Relaxed surfaces of KErO2 (R-3m)

Miller indices refer to the conventional cell with roughly a = 3.4 Å, c = 18.4 Å. A slab's termination, or an adsorbate's site, needn't be the most stable one. Unless it was free, the lattice is the bulk crystal's, which may come from another functional.

A (10-14) slab (6 Er, 6 K and 12 O atoms), relaxed in r2SCAN:
24
Lattice="3.4078 0 0 0 7.3271 0 0 0 28.4428" pbc="T T F"
K 1.704 2.545 7.738
O 0 4.773 7.91
Er 1.704 6.151 8.144
O 0 0.368 8.219
O 1.704 6.338 10.278
Er 0 0.549 10.46
K 0 4.123 10.496
O 1.704 1.993 10.699
O 0 0.593 12.748
Er 1.704 2.075 12.984
K 1.704 5.75 12.959
O 0 3.568 13.199
O 1.704 2.174 15.243
Er 0 3.667 15.459
K 0 7.32 15.483
O 1.704 5.149 15.695
O 0 3.749 17.744
K 1.704 1.619 17.947
Er 1.704 5.193 17.982
O 0 6.731 18.164
O 1.704 5.374 20.224
Er 0 6.918 20.299
O 1.704 0.969 20.532
K 0 3.197 20.705

A (0001) slab (6 Er, 6 K and 12 O atoms), relaxed in r2SCAN:
24
Lattice="3.4078 0 0 0 5.9025 0 0 0 34.1023" pbc="T T F"
K 0 0.12 8.078
O 1.704 4.993 9.68
O 0 1.907 9.803
Er 0 3.91 10.791
Er 1.704 0.993 10.946
O 1.704 2.989 11.98
O 0 5.864 12.038
K 1.704 4.898 13.946
K 0 1.983 13.975
O 1.704 0.985 15.908
O 0 3.933 15.914
Er 0 0 17.051
Er 1.704 2.951 17.051
O 0 1.969 18.188
O 1.704 4.917 18.194
K 0 3.919 20.128
K 1.704 1.004 20.156
O 0 0.039 22.065
O 1.704 2.914 22.122
Er 1.704 4.91 23.156
Er 0 1.992 23.311
O 0 3.996 24.299
O 1.704 0.91 24.422
K 0 5.782 26.024

A (10-17) slab (14 Er, 14 K and 28 O atoms), relaxed in r2SCAN:
56
Lattice="6.8156 0 0 -1.7039 9.2533 0 0 0 29.3592" pbc="T T F"
K 5.112 8.756 7.638
O -0.065 7.102 8.62
O 3.474 7.102 8.622
Er 1.704 5.702 8.917
Er 5.113 5.603 9.027
O 0.03 4.238 9.11
O 3.379 4.251 9.122
K 1.738 2.206 9.633
K 5.07 2.172 9.649
O -0.003 0.175 10.452
O 3.411 0.179 10.565
Er 0.011 7.977 10.688
Er 3.399 7.971 10.692
O 1.702 6.451 10.926
O 5.114 6.431 11.001
K 0.025 4.377 11.785
K 3.384 4.382 11.792
O 1.704 2.364 12.518
O 5.112 2.369 12.504
Er 0 0.882 12.681
Er 3.408 0.873 12.699
O -0.011 8.637 12.869
O 3.419 8.635 12.875
K 1.699 6.604 13.689
K 5.117 6.611 13.691
O 0.005 4.558 14.519
O 3.402 4.553 14.495
Er 1.704 3.055 14.687
Er 5.111 3.066 14.672
O -0.005 1.563 14.84
O 3.413 1.568 14.865
K -0.005 8.763 15.668
K 3.413 8.77 15.67
O 1.693 6.739 16.484
O 5.123 6.737 16.49
Er 0 5.239 16.678
Er 3.408 5.248 16.66
O 5.112 3.757 16.841
O 1.704 3.752 16.855
K -0.025 1.744 17.574
K 3.432 1.739 17.568
O -0.003 8.943 18.358
O 3.41 8.923 18.433
Er 1.713 7.404 18.667
Er 5.101 7.397 18.672
O 3.405 5.942 18.794
O 0.003 5.946 18.907
K 1.746 3.949 19.71
K 5.078 3.915 19.726
O -0.03 1.883 20.249
O 3.437 1.87 20.237
Er 1.702 0.518 20.332
Er 5.111 0.419 20.442
O 1.638 8.272 20.737
O 5.177 8.273 20.739
K 0 6.618 21.721
